Relaxed structures: Fm-3m Co2FeGa(111) on R-3m KSmS2(0001)

2 cells of Co2FeGa(111) on 2 of KSmS2(0001), with [10-1] along [1-210]; the film is strained by +2.9% and +2.9% in the plane and −3.2% along its normal. The learned potential PET-MAD placed the film on the substrate, for up to three pairs of terminations. DFT then relaxed up to 6 Å on each side of the interface, with the rest of the substrate held and the rest of the film rigid, and the same atoms of each slab alone.

The interface (16 Co, 8 Fe, 8 Ga, 6 K, 12 S and 6 Sm atoms), relaxed in r2SCAN+rVV10:
56
Lattice="4.1143 0 0 0 7.1262 0 0 0 50.4" pbc="T T F"
K 2.057 3.595 7.586
S 4.114 2.396 9.395
S 2.056 5.921 9.442
Sm 2.056 1.159 10.834
Sm 4.11 4.771 10.899
S 4.113 0.022 12.319
S 2.056 3.542 12.32
K 0 2.375 14.438
K 2.057 5.938 14.438
S 2.057 1.188 16.563
S 0 4.751 16.563
Sm 0 0 18.081
Sm 2.057 3.563 18.081
S 0 2.375 19.599
S 2.057 5.938 19.599
K 2.057 1.188 21.724
K 0 4.751 21.724
S 4.114 0.03 23.803
S 2.057 3.487 23.89
Sm 2.057 5.954 25.3
Sm 4.114 2.314 25.415
S 4.114 4.801 26.696
S 2.057 1.076 27.068
K 2.057 3.703 28.365
Co 2.057 0.95 29.725
Co 4.114 4.873 30.154
Fe 4.114 2.261 30.808
Fe 2.057 5.955 30.93
Co 2.057 3.543 31.468
Co 4.114 7.042 31.47
Ga 2.057 1.155 32.269
Ga 0 4.684 32.471
Co 4.114 2.303 33.159
Co 2.057 5.91 33.221
Fe 2.057 3.505 33.979
Fe 4.114 7.083 33.986
Co 2.057 1.141 34.755
Co 4.114 4.697 34.821
Ga 4.114 2.321 35.628
Ga 2.057 5.885 35.628
Co 2.057 3.509 36.418
Co 4.114 7.072 36.418
Fe 2.057 1.134 37.207
Fe 4.114 4.697 37.207
Co 4.114 2.321 37.997
Co 2.057 5.885 37.997
Ga 2.057 3.509 38.787
Ga 4.114 7.072 38.787
Co 2.057 1.134 39.576
Co 4.114 4.697 39.576
Fe 4.114 2.321 40.366
Fe 2.057 5.885 40.366
Co 2.057 3.509 41.156
Co 4.114 7.072 41.156
Ga 2.057 1.134 41.945
Ga 4.114 4.697 41.945

The slab of R-3m KSmS2(0001) alone (6 K, 12 S and 6 Sm atoms), relaxed in r2SCAN+rVV10:
24
Lattice="4.1143 0 0 0 7.1262 0 0 0 34.56" pbc="T T F"
K 2.057 3.595 6.788
S 4.114 2.396 8.598
S 2.056 5.921 8.644
Sm 2.056 1.159 10.036
Sm 4.11 4.771 10.101
S 4.113 0.022 11.522
S 2.056 3.542 11.522
K 0 2.375 13.64
K 2.057 5.938 13.64
S 2.057 1.188 15.765
S 0 4.751 15.765
Sm 0 0 17.283
Sm 2.057 3.563 17.283
S 0 2.375 18.801
S 2.057 5.938 18.801
K 2.057 1.188 20.926
K 0 4.751 20.926
S 2.057 3.586 23.039
S 0 7.103 23.047
Sm 0 2.353 24.524
Sm 2.057 5.963 24.586
S 2.057 1.202 26.044
S 0 4.733 26.094
K 2.057 3.529 27.866

The strained slab of Fm-3m Co2FeGa(111) alone (16 Co, 8 Fe and 8 Ga atoms), relaxed in r2SCAN+rVV10:
32
Lattice="4.1143 0 0 0 7.1262 0 0 0 25.6" pbc="T T F"
Co 2.057 1.138 6.831
Co 0 4.701 6.831
Fe 0 2.331 7.638
Fe 2.057 5.894 7.638
Co 2.057 3.529 8.197
Co 0 7.092 8.197
Ga 2.057 1.152 9.188
Ga 0 4.715 9.188
Co 0 2.34 9.964
Co 2.058 5.903 9.964
Fe 2.058 3.528 10.752
Fe 0 7.091 10.752
Co 2.057 1.153 11.575
Co 0 4.716 11.575
Ga 0 2.341 12.405
Ga 2.057 5.904 12.405
Co 2.057 3.529 13.195
Co 0 7.092 13.195
Fe 2.057 1.153 13.985
Fe 0 4.716 13.985
Co 0 2.341 14.774
Co 2.057 5.904 14.774
Ga 2.057 3.529 15.564
Ga 0 7.092 15.564
Co 2.057 1.153 16.353
Co 0 4.716 16.353
Fe 0 2.341 17.143
Fe 2.057 5.904 17.143
Co 2.057 3.529 17.933
Co 0 7.092 17.933
Ga 2.057 1.153 18.722
Ga 0 4.716 18.722

The interface (16 Co, 8 Fe, 8 Ga, 6 K, 12 S and 6 Sm atoms), relaxed in r2SCAN+rVV10:
56
Lattice="4.1143 0 0 0 7.1262 0 0 0 50.4" pbc="T T F"
K 2.057 3.595 7.556
S 4.114 2.396 9.366
S 2.056 5.921 9.412
Sm 2.056 1.159 10.804
Sm 4.11 4.771 10.87
S 4.113 0.022 12.29
S 2.056 3.542 12.29
K 0 2.375 14.408
K 2.057 5.938 14.408
S 2.057 1.188 16.533
S 0 4.751 16.533
Sm 0 0 18.052
Sm 2.057 3.563 18.052
S 0 2.375 19.57
S 2.057 5.938 19.57
K 2.057 1.188 21.695
K 0 4.751 21.695
S 2.055 3.572 23.805
S 4.112 7.112 23.806
Sm 4.112 2.355 25.316
Sm 2.055 5.959 25.361
S 2.055 1.196 26.817
S 4.111 4.739 26.825
K 2.052 3.557 28.691
Ga 2.042 1.144 31.195
Ga 4.1 4.626 31.22
Co 4.099 2.272 31.887
Co 2.043 5.87 31.876
Fe 2.042 3.477 32.621
Fe 4.099 7.028 32.716
Co 2.042 1.095 33.546
Co 4.099 4.661 33.562
Ga 4.099 2.297 34.33
Ga 2.042 5.841 34.331
Co 2.041 3.473 35.095
Co 4.099 7.036 35.097
Fe 2.041 1.109 35.944
Fe 4.098 4.659 35.945
Co 4.098 2.294 36.754
Co 2.041 5.857 36.754
Ga 2.041 3.482 37.544
Ga 4.098 7.045 37.544
Co 2.041 1.106 38.333
Co 4.098 4.669 38.333
Fe 4.098 2.294 39.123
Fe 2.041 5.857 39.123
Co 2.041 3.482 39.912
Co 4.098 7.045 39.912
Ga 2.041 1.106 40.702
Ga 4.098 4.669 40.702
Co 4.098 2.294 41.492
Co 2.041 5.857 41.492
Fe 2.041 3.482 42.281
Fe 4.098 7.045 42.281
Co 2.041 1.106 43.071
Co 4.098 4.669 43.071

The strained slab of Fm-3m Co2FeGa(111) alone (16 Co, 8 Fe and 8 Ga atoms), relaxed in r2SCAN+rVV10:
32
Lattice="4.1143 0 0 0 7.1262 0 0 0 25.6" pbc="T T F"
Ga 2.03 1.078 6.851
Ga 4.087 4.64 6.851
Co 4.087 2.281 7.527
Co 2.03 5.844 7.527
Fe 2.03 3.449 8.321
Fe 4.087 7.011 8.322
Co 2.03 1.077 9.199
Co 4.087 4.64 9.199
Ga 4.087 2.271 9.981
Ga 2.03 5.834 9.981
Co 2.03 3.459 10.738
Co 4.087 7.022 10.738
Fe 2.03 1.082 11.598
Fe 4.087 4.645 11.598
Co 4.087 2.274 12.405
Co 2.03 5.837 12.405
Ga 2.03 3.462 13.195
Ga 4.087 7.025 13.195
Co 2.03 1.086 13.985
Co 4.087 4.65 13.985
Fe 4.087 2.274 14.774
Fe 2.03 5.837 14.774
Co 2.03 3.462 15.564
Co 4.087 7.025 15.564
Ga 2.03 1.086 16.353
Ga 4.087 4.65 16.353
Co 4.087 2.274 17.143
Co 2.03 5.837 17.143
Fe 2.03 3.462 17.933
Fe 4.087 7.025 17.933
Co 2.03 1.086 18.722
Co 4.087 4.65 18.722
